Relaxed structures from a DFT study of CCHCHCC(C)O adsorbed on Ir(211)

They can include metastable forms and reference structures, such as a clean host or a free molecule. Learned potentials proposed many of the starting structures, and made any amorphous part.

A slab (C6H2Ir72O), relaxed in rev-vdW-DF2 with the first 36 atoms held:
81
Lattice="10.5678 0 0 -2.1136 10.3543 0 0 0 25" pbc="T T F"
Ir 9.511 0.863 6
Ir 7.397 2.589 6
Ir 5.284 4.314 6
Ir 3.17 6.04 6
Ir 1.057 7.766 6
Ir -1.057 9.492 6
Ir 3.523 0 6.788
Ir 1.409 1.726 6.788
Ir -0.705 3.451 6.788
Ir 7.75 5.177 6.788
Ir 5.636 6.903 6.788
Ir 3.523 8.629 6.788
Ir 5.988 0.863 7.575
Ir 3.875 2.589 7.575
Ir 1.761 4.314 7.575
Ir -0.352 6.04 7.575
Ir 8.102 7.766 7.575
Ir 5.988 9.492 7.575
Ir 0 0 8.363
Ir 8.454 1.726 8.363
Ir 6.341 3.451 8.363
Ir 4.227 5.177 8.363
Ir 2.114 6.903 8.363
Ir 0 8.629 8.363
Ir 2.466 0.863 9.151
Ir 0.352 2.589 9.151
Ir 8.806 4.314 9.151
Ir 6.693 6.04 9.151
Ir 4.579 7.766 9.151
Ir 2.466 9.492 9.151
Ir 7.045 0 9.938
Ir 4.932 1.726 9.938
Ir 2.818 3.451 9.938
Ir 0.705 5.177 9.938
Ir -1.409 6.903 9.938
Ir 7.045 8.629 9.938
Ir 9.491 0.847 10.71
Ir 7.393 2.58 10.709
Ir 5.272 4.299 10.712
Ir 3.158 6.015 10.707
Ir 1.056 7.755 10.712
Ir -1.074 9.486 10.705
Ir 1.39 1.696 11.475
Ir 9.849 3.437 11.483
Ir 7.735 5.159 11.468
Ir 5.623 6.871 11.458
Ir 3.502 8.615 11.458
Ir 1.403 10.349 11.451
Ir 5.991 0.872 12.243
Ir -0.348 6.048 12.244
Ir 3.882 2.592 12.258
Ir 1.745 4.335 12.302
Ir 8.121 7.751 12.276
Ir 6.007 9.495 12.257
Ir 10.536 0.005 13.107
Ir 4.22 5.166 13.138
Ir 2.154 6.883 13.088
Ir -0.03 8.594 13.087
Ir 8.459 1.722 13.164
Ir 6.331 3.448 13.167
Ir 0.376 2.551 13.788
Ir 8.727 4.216 13.84
Ir 6.641 6.029 13.761
Ir 4.58 7.761 13.783
Ir 2.45 0.85 13.92
Ir 2.519 9.461 13.86
Ir 4.927 1.703 14.516
Ir 2.801 3.361 14.514
Ir 6.987 8.555 14.51
Ir 4.904 10.289 14.502
Ir 0.819 5.173 14.631
Ir 9.097 6.947 14.63
C 0.726 9.4 14.782
C 9.381 5.117 15.46
C 0.037 7.254 15.918
C 0.573 8.652 16.075
C -0.228 4.943 16.52
C 0.522 6.157 16.693
H -0.095 4.036 17.109
O 0.802 9.119 17.18
H 1.351 6.258 17.397

A slab (C6H2Ir72O), relaxed in rev-vdW-DF2 with the first 36 atoms held:
81
Lattice="10.5678 0 0 -2.1136 10.3543 0 0 0 25" pbc="T T F"
Ir 9.511 0.863 6
Ir 7.397 2.589 6
Ir 5.284 4.314 6
Ir 3.17 6.04 6
Ir 1.057 7.766 6
Ir -1.057 9.492 6
Ir 3.523 0 6.788
Ir 1.409 1.726 6.788
Ir -0.705 3.451 6.788
Ir 7.75 5.177 6.788
Ir 5.636 6.903 6.788
Ir 3.523 8.629 6.788
Ir 5.988 0.863 7.575
Ir 3.875 2.589 7.575
Ir 1.761 4.314 7.575
Ir -0.352 6.04 7.575
Ir 8.102 7.766 7.575
Ir 5.988 9.492 7.575
Ir 0 0 8.363
Ir 8.454 1.726 8.363
Ir 6.341 3.451 8.363
Ir 4.227 5.177 8.363
Ir 2.114 6.903 8.363
Ir 0 8.629 8.363
Ir 2.466 0.863 9.151
Ir 0.352 2.589 9.151
Ir 8.806 4.314 9.151
Ir 6.693 6.04 9.151
Ir 4.579 7.766 9.151
Ir 2.466 9.492 9.151
Ir 7.045 0 9.938
Ir 4.932 1.726 9.938
Ir 2.818 3.451 9.938
Ir 0.705 5.177 9.938
Ir -1.409 6.903 9.938
Ir 7.045 8.629 9.938
Ir 9.489 0.846 10.707
Ir 7.384 2.574 10.712
Ir 5.276 4.308 10.709
Ir 3.158 6.017 10.71
Ir 1.055 7.748 10.705
Ir -1.067 9.488 10.712
Ir 1.399 1.703 11.458
Ir 9.834 3.432 11.458
Ir 7.735 5.16 11.468
Ir 5.625 6.886 11.483
Ir 3.497 8.604 11.475
Ir 1.405 10.347 11.451
Ir 3.883 2.593 12.243
Ir 8.109 7.772 12.244
Ir 5.99 0.87 12.257
Ir 1.761 4.333 12.257
Ir -0.371 6.057 12.276
Ir 6.013 9.48 12.302
Ir 10.54 0.036 13.088
Ir 8.445 1.716 13.138
Ir 2.125 6.873 13.107
Ir -0.028 8.592 13.086
Ir 6.339 3.441 13.167
Ir 4.222 5.181 13.164
Ir 0.348 2.589 13.783
Ir 8.806 4.261 13.761
Ir 6.611 5.942 13.838
Ir 4.537 7.782 13.787
Ir 2.425 0.909 13.859
Ir 2.454 9.473 13.922
Ir 4.91 1.717 14.516
Ir 2.759 3.411 14.502
Ir 0.644 5.107 14.51
Ir 4.845 10.319 14.513
Ir -1.355 6.851 14.632
Ir 7.017 8.74 14.631
C 0.606 9.493 14.783
C 7.362 6.759 15.459
C -1.364 8.393 15.918
C -0.101 9.197 16.075
C 6.994 7.662 16.519
C 8.03 8.643 16.695
H 6.076 7.607 17.104
O 0.308 9.517 17.18
H 7.959 9.471 17.403

A slab (C6H2Ir72O), relaxed in rev-vdW-DF2 with the first 36 atoms held:
81
Lattice="10.5678 0 0 -2.1136 10.3543 0 0 0 25" pbc="T T F"
Ir 9.511 0.863 6
Ir 7.397 2.589 6
Ir 5.284 4.314 6
Ir 3.17 6.04 6
Ir 1.057 7.766 6
Ir -1.057 9.492 6
Ir 3.523 0 6.788
Ir 1.409 1.726 6.788
Ir -0.705 3.451 6.788
Ir 7.75 5.177 6.788
Ir 5.636 6.903 6.788
Ir 3.523 8.629 6.788
Ir 5.988 0.863 7.575
Ir 3.875 2.589 7.575
Ir 1.761 4.314 7.575
Ir -0.352 6.04 7.575
Ir 8.102 7.766 7.575
Ir 5.988 9.492 7.575
Ir 0 0 8.363
Ir 8.454 1.726 8.363
Ir 6.341 3.451 8.363
Ir 4.227 5.177 8.363
Ir 2.114 6.903 8.363
Ir 0 8.629 8.363
Ir 2.466 0.863 9.151
Ir 0.352 2.589 9.151
Ir 8.806 4.314 9.151
Ir 6.693 6.04 9.151
Ir 4.579 7.766 9.151
Ir 2.466 9.492 9.151
Ir 7.045 0 9.938
Ir 4.932 1.726 9.938
Ir 2.818 3.451 9.938
Ir 0.705 5.177 9.938
Ir -1.409 6.903 9.938
Ir 7.045 8.629 9.938
Ir 9.499 0.852 10.718
Ir 7.385 2.576 10.712
Ir 5.268 4.303 10.715
Ir 3.152 6.022 10.717
Ir 1.042 7.75 10.708
Ir -1.067 9.48 10.716
Ir 1.393 1.704 11.453
Ir 9.83 3.425 11.477
Ir 7.727 5.153 11.497
Ir 5.624 6.892 11.459
Ir 3.499 8.595 11.458
Ir 1.39 10.332 11.461
Ir 5.98 0.847 12.213
Ir 8.105 7.783 12.246
Ir 5.985 9.48 12.242
Ir 3.879 2.585 12.254
Ir 1.765 4.321 12.262
Ir -0.363 6.044 12.262
Ir 4.237 5.167 13.145
Ir 2.101 6.908 13.139
Ir -0.001 8.642 13.136
Ir 8.429 10.352 13.14
Ir 8.45 1.747 13.197
Ir 6.355 3.449 13.188
Ir 2.437 0.844 13.776
Ir 0.382 2.568 13.782
Ir 6.63 6.009 13.835
Ir 4.516 7.736 13.756
Ir 2.449 9.477 13.78
Ir 8.832 4.332 13.878
Ir 4.9 1.662 14.511
Ir 2.781 3.368 14.502
Ir 0.726 5.1 14.512
Ir 4.889 10.293 14.511
Ir -1.308 6.901 14.566
Ir 6.95 8.639 14.567
C 6.982 2.04 14.772
C 7.426 6.935 15.463
C 8.164 4.019 15.764
C 7.602 2.655 16.003
C 8.219 6.375 16.522
C 8.145 4.943 16.768
O 7.629 2.074 17.076
H 8.467 7.033 17.362
H 7.954 4.604 17.795

A slab (C6H2Ir72O), relaxed in rev-vdW-DF2 with the first 36 atoms held:
81
Lattice="10.5678 0 0 -2.1136 10.3543 0 0 0 25" pbc="T T F"
Ir 9.511 0.863 6
Ir 7.397 2.589 6
Ir 5.284 4.314 6
Ir 3.17 6.04 6
Ir 1.057 7.766 6
Ir -1.057 9.492 6
Ir 3.523 0 6.788
Ir 1.409 1.726 6.788
Ir -0.705 3.451 6.788
Ir 7.75 5.177 6.788
Ir 5.636 6.903 6.788
Ir 3.523 8.629 6.788
Ir 5.988 0.863 7.575
Ir 3.875 2.589 7.575
Ir 1.761 4.314 7.575
Ir -0.352 6.04 7.575
Ir 8.102 7.766 7.575
Ir 5.988 9.492 7.575
Ir 0 0 8.363
Ir 8.454 1.726 8.363
Ir 6.341 3.451 8.363
Ir 4.227 5.177 8.363
Ir 2.114 6.903 8.363
Ir 0 8.629 8.363
Ir 2.466 0.863 9.151
Ir 0.352 2.589 9.151
Ir 8.806 4.314 9.151
Ir 6.693 6.04 9.151
Ir 4.579 7.766 9.151
Ir 2.466 9.492 9.151
Ir 7.045 0 9.938
Ir 4.932 1.726 9.938
Ir 2.818 3.451 9.938
Ir 0.705 5.177 9.938
Ir -1.409 6.903 9.938
Ir 7.045 8.629 9.938
Ir 9.497 0.848 10.711
Ir 7.399 2.59 10.702
Ir 5.276 4.295 10.718
Ir 3.164 6.014 10.711
Ir 1.052 7.757 10.725
Ir -1.069 9.479 10.699
Ir 1.391 1.702 11.448
Ir 9.843 3.439 11.478
Ir 7.734 5.157 11.499
Ir 5.626 6.869 11.474
Ir 3.503 8.602 11.474
Ir 1.408 10.339 11.451
Ir 6.004 0.881 12.237
Ir 8.117 7.779 12.226
Ir 3.875 2.597 12.258
Ir 1.752 4.348 12.281
Ir -0.363 6.043 12.253
Ir 5.986 9.498 12.252
Ir 8.464 1.705 13.135
Ir 6.323 3.41 13.127
Ir 4.234 5.178 13.123
Ir -2.087 10.333 13.119
Ir 2.126 6.86 13.245
Ir 0.022 8.63 13.209
Ir 0.356 2.518 13.749
Ir 2.452 0.874 13.782
Ir 4.631 7.739 13.791
Ir 8.805 4.202 13.865
Ir 6.639 5.96 13.938
Ir 2.483 9.49 13.906
Ir 4.863 1.659 14.501
Ir 2.765 3.367 14.504
Ir 6.969 8.638 14.501
Ir 4.881 10.297 14.5
Ir 0.706 5.008 14.6
Ir 8.977 7.053 14.567
C 1.321 8.07 14.692
C 8 5.502 15.361
C -0.146 6.456 15.863
C 0.959 7.462 16.04
C 8.798 4.63 16.154
C -0.427 5.179 16.489
H 8.407 3.758 16.686
O 1.511 7.741 17.086
H 0.117 4.799 17.358

A slab (C6H2Ir72O), relaxed in rev-vdW-DF2 with the first 36 atoms held:
81
Lattice="10.5678 0 0 -2.1136 10.3543 0 0 0 25" pbc="T T F"
Ir 9.511 0.863 6
Ir 7.397 2.589 6
Ir 5.284 4.314 6
Ir 3.17 6.04 6
Ir 1.057 7.766 6
Ir -1.057 9.492 6
Ir 3.523 0 6.788
Ir 1.409 1.726 6.788
Ir -0.705 3.451 6.788
Ir 7.75 5.177 6.788
Ir 5.636 6.903 6.788
Ir 3.523 8.629 6.788
Ir 5.988 0.863 7.575
Ir 3.875 2.589 7.575
Ir 1.761 4.314 7.575
Ir -0.352 6.04 7.575
Ir 8.102 7.766 7.575
Ir 5.988 9.492 7.575
Ir 0 0 8.363
Ir 8.454 1.726 8.363
Ir 6.341 3.451 8.363
Ir 4.227 5.177 8.363
Ir 2.114 6.903 8.363
Ir 0 8.629 8.363
Ir 2.466 0.863 9.151
Ir 0.352 2.589 9.151
Ir 8.806 4.314 9.151
Ir 6.693 6.04 9.151
Ir 4.579 7.766 9.151
Ir 2.466 9.492 9.151
Ir 7.045 0 9.938
Ir 4.932 1.726 9.938
Ir 2.818 3.451 9.938
Ir 0.705 5.177 9.938
Ir -1.409 6.903 9.938
Ir 7.045 8.629 9.938
Ir 9.496 0.849 10.712
Ir 7.377 2.574 10.716
Ir 5.269 4.298 10.719
Ir 3.158 6.027 10.713
Ir 1.044 7.752 10.715
Ir -1.073 9.474 10.708
Ir 1.386 1.699 11.462
Ir 9.833 3.427 11.467
Ir 7.727 5.162 11.456
Ir 5.604 6.878 11.486
Ir 3.509 8.596 11.488
Ir 1.397 10.333 11.452
Ir 1.75 4.303 12.213
Ir 6.005 0.861 12.28
Ir 3.879 2.588 12.26
Ir -0.354 6.048 12.259
Ir 8.098 7.772 12.251
Ir 5.995 9.489 12.255
Ir 0.008 0.011 13.116
Ir 8.456 1.737 13.129
Ir 6.324 3.463 13.131
Ir 0.002 8.622 13.122
Ir 4.229 5.213 13.22
Ir 2.131 6.909 13.178
Ir 2.438 0.833 13.772
Ir 0.335 2.578 13.778
Ir 8.772 4.301 13.779
Ir 6.717 6.021 13.786
Ir 2.416 9.527 13.781
Ir 4.585 7.799 13.88
Ir 4.833 1.685 14.505
Ir 2.765 3.404 14.511
Ir 0.658 5.122 14.506
Ir 9.11 6.831 14.496
Ir 6.965 0.051 14.603
Ir 7.126 8.601 14.599
C 2.733 5.513 14.768
C 3.989 7.45 15.783
C 6.096 9.439 15.895
C 3.22 6.193 16.018
C 4.956 9.528 16.724
C 4.118 8.347 16.813
O 2.986 5.736 17.129
H 4.938 10.255 17.541
H 3.599 8.149 17.759
